Relaxed structures from a DFT study of interstitial H near the interface of amorphous HfO2 on amorphous In3GaZn2O8

They can include metastable forms and reference structures, such as a clean host or a free molecule. Learned potentials proposed many of the starting structures, and made any amorphous part.

A periodic cell (Ga20HHf80In60O320Zn40, charge -1), relaxed in HSE06:
521
Lattice="11 11 0 -11 11 0 0 0 26.6804" pbc="T T T"
O 4.348 5.773 0.316
In 1.721 9.241 0.263
O 4.347 16.788 0.326
In 1.722 20.249 0.256
O -5.957 11.038 0.532
O 5.042 11.029 0.529
O -7.52 8.294 0.721
O 3.481 8.287 0.718
Ga 0.848 15.075 0.742
Ga 0.833 4.078 0.754
O -0.49 5.397 0.923
In -1.349 12.824 0.948
O -0.47 16.4 0.909
In -1.356 1.824 0.958
O 0.41 7.787 1.117
Zn -5.93 12.898 1.102
Zn 5.076 12.887 1.098
O 0.412 18.796 1.115
O -3.963 5.318 1.438
Zn -4.088 7.411 1.424
Zn 6.916 7.397 1.403
O -3.96 16.313 1.421
O -3.561 9.668 1.466
O 7.434 9.669 1.466
O -2.135 7.363 1.578
O -2.131 18.359 1.564
In -1.373 9.401 1.798
In -1.38 20.405 1.788
O 0.607 2.593 1.918
O 0.717 10.208 1.911
In 1.916 11.937 1.935
In -9.087 11.95 1.931
O 0.622 13.59 1.907
O 0.71 21.223 1.895
O 1.943 5.07 1.964
In -6.144 9.529 1.957
In 4.859 9.523 1.955
O 1.955 16.064 1.962
In 3.664 6.527 2.087
In 3.675 17.533 2.106
Zn -3.777 11.421 2.266
Zn 7.225 11.415 2.294
In -2.085 16.276 2.333
In -2.097 5.282 2.362
Ga 0.739 6.467 2.402
O -7.432 13.165 2.435
O 3.572 13.153 2.431
Zn -5.048 15.141 2.446
Zn 5.946 15.135 2.445
Ga 0.748 17.464 2.387
O -1.753 11.415 2.483
O 9.243 11.417 2.487
O -4.541 13.296 2.5
O 6.448 13.287 2.519
O 5.386 7.631 2.744
O -1.822 3.22 2.784
O -5.613 7.639 2.762
O -1.808 14.214 2.753
O -7.88 10.42 2.925
O 3.125 10.409 2.941
Zn 3.027 3.829 3.273
O 2.13 7.36 3.264
Zn 3.039 14.822 3.267
O 2.128 18.365 3.259
O 4.61 5.048 3.432
O 4.617 16.046 3.446
O -5.219 10.723 3.539
O 5.783 10.706 3.552
O -0.482 16.973 3.646
O -0.499 5.991 3.662
In 1.551 9.248 3.724
In 1.535 20.258 3.688
Zn -6.783 11.853 3.848
Zn 4.231 11.854 3.843
O -0.726 9.109 3.897
Zn -3.205 13.422 3.948
O -0.739 20.114 3.876
In 0.006 3.359 4.012
Zn 7.77 13.446 3.978
In 0.025 14.365 3.983
O -3.072 16.649 4.207
O 0.664 1.3 4.325
O -3.095 5.643 4.251
O 0.673 12.29 4.31
In -1.046 11.127 4.532
In 9.951 11.127 4.536
In 5.765 6.609 4.629
In -5.227 6.595 4.668
In -1.764 7.404 4.679
In -1.752 18.397 4.658
O 1.851 4.014 4.759
O 1.873 14.981 4.764
O -3.72 8.117 4.864
O 7.287 8.113 4.865
O -2.975 11.684 4.952
O 8.017 11.692 4.952
In 6.639 9.949 5.332
In -4.366 9.959 5.316
O -7.523 12.336 5.505
O 3.488 12.323 5.504
O -3.903 14.096 5.648
O -1.176 14.675 5.621
O -1.176 3.703 5.659
O 3.843 6.911 5.705
O -9.151 9.306 5.732
O 7.081 14.111 5.692
O 3.835 17.921 5.675
O 1.858 9.234 5.782
Ga -2.88 15.661 5.809
Ga -2.895 4.67 5.864
In 2.602 5.271 6.223
In 2.62 16.266 6.216
O -6.26 9.723 6.313
O 4.746 9.711 6.342
In -9.464 12.147 6.273
In 1.542 12.158 6.252
O -4.662 16.514 6.269
O -4.674 5.531 6.36
Ga -7.65 8.485 6.515
O -0.316 11.019 6.537
O 10.655 11.051 6.548
O -1.056 18.946 6.52
O -1.105 7.923 6.562
Ga 3.374 8.457 6.578
Zn -5.47 14.602 6.789
Ga -6.739 11.418 6.917
Ga 4.274 11.417 6.917
Zn 5.524 14.61 6.899
Zn 0.318 9.156 6.994
In -3.382 12.444 6.968
In 7.638 12.442 6.964
Zn 0.339 20.198 6.987
O -3.565 10.377 7.198
O 7.438 10.382 7.209
O 3.854 4.226 7.437
O -5.437 12.591 7.406
O 5.576 12.587 7.413
O -2.152 16.349 7.39
O -2.175 5.32 7.458
O 1.062 5.504 7.544
O 3.847 15.278 7.508
O 1.032 16.515 7.464
In -0.416 14.977 7.647
In -0.425 3.982 7.696
O 0.864 2.272 7.94
O -8.264 11.287 7.9
O 2.738 11.296 7.893
O 0.868 13.265 7.915
Ga -1.782 18.066 7.916
Ga -1.861 7.053 7.954
O -1.915 2.321 8.085
O -1.897 13.307 8.055
Zn -4.525 17.104 8.053
Zn -4.644 6.069 8.182
O 2.817 19.129 8.248
O 2.896 8.092 8.347
In -0.684 11.568 8.565
In 10.326 11.599 8.599
O -3.473 7.568 8.737
O -4.568 15.11 8.651
O -3.386 18.593 8.7
O 6.344 15.097 8.824
O 0.51 9.738 8.891
O 0.49 20.775 8.878
Zn 1.493 17.726 8.963
Zn 1.465 6.67 9.062
In -3.968 9.673 9.08
In 7.059 9.691 9.1
O -0.599 7.027 9.296
O -0.539 18.028 9.273
In 4.433 4.477 9.432
Zn 5.438 12.34 9.439
Zn -5.598 12.356 9.443
Zn -8.888 13.025 9.427
Zn 2.127 12.985 9.378
In -8.372 9.819 9.526
In 2.638 9.857 9.509
O 5.323 6.516 9.611
O -5.977 10.418 9.56
O 5.018 10.408 9.579
In 4.313 15.481 9.563
O -1.952 10.051 9.709
O -3.713 12.281 9.705
O 7.305 12.257 9.749
In -2.969 14.381 9.725
In -2.971 3.371 9.772
O -0.973 4.252 9.806
O -5.742 6.437 9.834
O 9.055 10.071 9.75
O -0.947 15.247 9.761
O 3.995 13.47 9.899
O -7.007 13.518 9.955
O 2.653 16.66 10.249
O 2.801 5.558 10.34
Ga -0.49 8.788 10.272
Ga -0.48 19.818 10.276
O -0.558 1.23 10.545
O -0.56 12.197 10.509
O 1.348 7.901 10.749
O -8.698 11.476 10.733
O 2.313 11.481 10.74
O 1.334 19.042 10.748
Ga -1.202 5.916 10.805
In 3.809 7.281 10.818
Ga -1.167 16.92 10.755
In 7.004 7.043 10.911
In -4.009 7.066 11.003
O 6.624 9.043 11.132
O -4.35 9.088 11.146
H -5.293 15.316 11.087
O -2.951 16.292 11.13
In 3.742 18.202 11.132
O 1.619 2.996 11.202
O -3 5.287 11.179
In -2.476 11.597 11.224
O 1.657 13.985 11.176
O -1.846 7.681 11.326
In 8.558 11.61 11.281
O -1.822 18.676 11.284
O -7.417 9.172 11.513
O 3.553 9.151 11.51
Ga -5.829 10.14 11.53
Ga 5.161 10.122 11.556
In -0.376 14.031 11.561
In -0.392 3.06 11.65
O -2.472 13.723 11.732
O -2.491 2.73 11.789
Zn -10.231 11.388 11.901
Zn 0.763 11.377 11.861
In 3.562 12.928 11.941
O -0.166 9.665 12.047
In -7.484 12.872 11.986
O 4.039 15.077 12.116
In 2.028 15.795 12.121
O -0.221 20.693 12.103
In 2.059 4.767 12.219
O -0.129 5.258 12.184
O -5.579 11.882 12.215
O 5.412 11.88 12.227
O -0.127 16.235 12.16
O 5.256 6.662 12.391
O -5.626 6.769 12.54
Ga -5.747 15.773 12.557
O 3.773 3.779 12.81
In 1.307 8.284 12.823
In 1.276 19.323 12.821
Zn -2.926 4.251 12.931
Zn -2.876 15.225 12.886
O -2.93 10.724 13
O 8.027 10.676 13.012
In -1.897 8.822 13.085
O -0.181 12.523 13.144
In -1.938 19.771 13.06
O -0.241 1.493 13.184
O 2.575 17.603 13.186
Ga 4.973 16.113 13.273
O 2.232 6.475 13.471
O 5.199 9.81 13.628
O -8.513 11.897 13.551
O 2.607 12.003 13.565
O -5.81 9.87 13.681
O 6.398 15.12 13.787
O -4.55 15.172 13.76
O -0.376 7.569 13.923
Zn 5.759 7.902 13.895
O 1.221 14.933 13.947
O -0.355 18.484 13.866
O 1.075 3.883 14.004
O 7.65 7.658 13.998
Zn -5.15 8.061 13.986
O -3.3 7.741 14.072
Hf -4.65 11.429 14.216
Hf 6.341 11.378 14.208
Zn 3.375 10.345 14.337
O -1.778 4.65 14.434
Hf 0.032 5.654 14.411
Zn -7.641 10.351 14.36
O -1.798 15.605 14.414
Hf -0.037 16.576 14.389
Hf 1.137 2.011 14.717
O 2.204 8.8 14.687
Zn 9.759 11.692 14.725
Zn -1.238 11.768 14.693
Hf 1.174 13.03 14.693
O 2.209 19.753 14.682
O 4.32 16.307 15.009
O -5.815 12.934 15.052
O 5.216 12.929 15.073
O 4.302 5.353 15.273
Hf 3.116 6.909 15.4
O -10.545 10.919 15.425
O 0.472 10.994 15.397
O -2.932 11.392 15.383
O 8.045 11.394 15.398
Hf 3.126 17.99 15.364
Zn -2.698 6.73 15.544
Zn -2.751 17.71 15.519
O 4.86 8.02 15.624
O -0.584 13.47 15.65
O -0.611 2.384 15.718
O -6.127 7.993 15.675
Hf -5.304 14.989 15.661
Hf 5.842 14.892 15.757
O 1.473 16.909 15.832
O 1.465 5.859 15.96
O -5.149 10.791 16.196
O 5.814 10.763 16.167
O -8.553 13.395 16.23
O 2.456 13.414 16.224
O -0.997 5.983 16.291
O -7.895 10.739 16.307
O 3.095 10.759 16.291
O -1.019 16.962 16.257
Hf -1.74 3.89 16.422
O -4.032 5.446 16.373
O -3.536 13.769 16.354
O 7.499 13.799 16.368
Hf -1.823 14.868 16.435
O -3.992 16.384 16.365
Hf 1.363 9.747 16.638
Hf -9.63 9.735 16.693
Hf 4.339 12.234 16.829
Hf -6.651 12.25 16.833
O 7.624 7.93 17.028
O -3.373 7.939 17.055
Hf -5.199 8.944 17.207
Hf 5.784 8.92 17.159
O 2.489 7.843 17.329
Hf -3.239 11.941 17.299
Hf 7.78 11.916 17.32
O -6.272 14.348 17.341
O 4.695 14.387 17.329
O 2.487 18.823 17.285
O -0.211 8.321 17.386
O -0.213 19.286 17.392
O 0.09 4.09 17.627
O 0.113 15.122 17.604
Hf 0.611 17.407 17.644
Hf 0.617 6.452 17.706
O -1.555 10.696 17.671
O 9.462 10.679 17.675
Hf 1.97 3.32 17.912
Hf 1.985 14.322 17.912
O -2.393 4.634 18.223
O -1.766 13.084 18.247
O -2.385 15.648 18.241
O -1.798 2.049 18.306
Hf -3.926 6.021 18.337
Hf -1.982 8.821 18.335
O -5.066 12.252 18.345
O 5.938 12.267 18.318
Hf -3.943 17.009 18.321
Hf -1.982 19.802 18.328
O -5.7 7.39 18.423
O 5.286 7.376 18.395
O -6.518 9.884 18.54
O 4.481 9.877 18.519
O -3.799 10.007 18.533
O 7.204 10.015 18.497
O -9.725 10.667 18.496
O 1.278 10.678 18.464
O -7.659 12.912 18.681
O 3.355 12.908 18.672
O 2.167 16.184 18.712
O 2.157 5.161 18.753
O 0.871 2.124 19.138
O 0.883 13.133 19.122
Hf -0.539 0.554 19.249
Hf -0.526 11.564 19.22
Hf 3.578 8.13 19.334
O -5.035 15.824 19.345
O 5.964 15.818 19.325
Hf -0.984 3.661 19.448
Hf -7.39 8.142 19.385
Hf -5.765 14 19.426
Hf 5.238 13.998 19.436
Hf -0.962 14.674 19.431
O -0.341 5.861 19.534
O -2.659 7.187 19.491
O -0.325 16.886 19.513
O -2.678 18.18 19.479
O 1.455 7.7 19.745
O 1.501 18.726 19.764
O -1 9.493 19.999
Hf -5.115 10.697 20.031
Hf 5.884 10.675 20.012
O -1 20.473 20
Hf -8.515 11.681 20.079
Hf 2.493 11.664 20.061
O -4.185 13.452 20.515
O 6.812 13.453 20.521
Hf 1.522 16.785 20.635
O -1.184 1.932 20.736
O -2.304 4.505 20.749
Hf 1.509 5.768 20.655
O 3.6 6.58 20.657
O -8.287 9.718 20.748
O 2.706 9.694 20.715
O -6.497 12.038 20.724
O 4.51 12.022 20.711
O -1.17 12.938 20.706
O 3.621 17.555 20.656
O -2.272 15.499 20.755
O -5.934 9.026 20.917
O 5.076 9.028 20.907
O -10.37 11.184 21.013
O 0.64 11.183 20.993
O 0.494 14.989 21.025
O 0.466 3.985 21.053
Hf -1.713 6.346 21.14
O -6.71 14.691 21.145
Hf -1.71 17.353 21.124
Hf 0.695 9.074 21.182
O 4.298 14.684 21.152
Hf 0.702 20.077 21.189
O -3.692 10.647 21.393
O 7.325 10.638 21.36
O -8.704 12.925 21.717
O 2.305 12.914 21.701
O 0.092 6.978 21.9
O 0.097 17.981 21.887
Hf -3.528 14.494 21.996
Hf 7.469 14.49 22.007
Hf 0.316 2.145 22.082
O -2.968 7.617 22.101
Hf 0.328 13.146 22.06
O -2.96 18.62 22.094
Hf 4.39 5.495 22.204
Hf 4.386 16.488 22.224
O -4.597 5.216 22.396
O -4.593 16.222 22.385
O 2.256 5.635 22.546
O 2.254 16.635 22.537
Hf -7.103 9.148 22.592
Hf 3.9 9.132 22.569
Hf 4.15 13.136 22.639
Hf -6.852 13.153 22.641
Hf -2.794 9.531 22.663
Hf 8.207 9.535 22.655
O 1.955 8.564 22.812
O -0.779 9.408 22.797
O 1.958 19.564 22.824
O -0.78 20.409 22.802
O -2.151 5.37 23.093
O -6.793 11.041 23.124
O 4.212 11.024 23.112
O -2.145 16.375 23.088
O -2.12 2.625 23.294
O -6.215 7.378 23.279
O 4.785 7.373 23.272
O -4.813 13.364 23.269
O 6.185 13.358 23.272
O -2.121 13.624 23.282
O 4.039 4.059 23.627
O 4.032 15.044 23.635
O 0.604 0.678 23.729
O 0.601 11.678 23.717
O 0.417 3.247 23.825
Hf -3.737 6.592 23.802
Hf 1.349 6.874 23.822
O 0.42 14.244 23.807
Hf -3.73 17.595 23.797
Hf 1.35 17.869 23.817
O -3.716 8.652 24.267
O 7.281 8.656 24.259
O -2.383 10.917 24.255
O 8.613 10.922 24.25
O 3.205 12.811 24.546
Hf -1.28 15.213 24.54
Hf -1.284 4.216 24.553
O -7.79 12.838 24.56
Hf -0.483 10.253 24.683
Hf -3.466 12.712 24.677
Hf 7.532 12.712 24.685
Hf -0.489 21.255 24.686
O 3.74 9.202 24.846
O -0.068 5.917 24.911
O -7.258 9.217 24.856
O -4.858 11.197 24.946
O 6.137 11.198 24.947
O -0.063 16.913 24.904
O -5.244 5.809 25.003
O 5.767 5.812 24.997
O 2.812 17.316 25.048
O 2.808 6.313 25.052
O 0.594 8.513 25.241
Hf 1.175 12.905 25.249
O 0.589 19.512 25.24
Hf 1.171 1.907 25.262
Hf -6.866 11.132 25.262
Hf 4.128 11.113 25.255
O -2.959 3.515 25.5
O -2.59 6.264 25.495
O -2.951 14.513 25.494
O -2.583 17.274 25.488
Hf 3.85 4.34 25.591
Hf -6.509 7.407 25.587
Hf 4.494 7.397 25.576
Hf 3.863 15.353 25.599
Hf -3.691 9.897 26.071
Hf 7.303 9.898 26.07
O -0.151 0.578 26.195
O -0.404 3.129 26.216
O -1.69 9.156 26.219
O -0.145 11.577 26.189
O -0.393 14.13 26.205
O -1.695 20.161 26.215
O 2.164 3.519 26.279
Zn -4.229 4.71 26.311
O 2.176 14.517 26.265
Zn -4.24 15.694 26.3
Hf -0.969 7.116 26.364
O -5.728 14.19 26.387
O 5.276 14.2 26.404
Hf -0.962 18.119 26.354
O -8.618 11.306 26.505
O 2.384 11.294 26.507
O -4.952 8.314 26.556
O 6.044 8.313 26.552
O -3.043 11.968 26.636
O 7.954 11.969 26.638
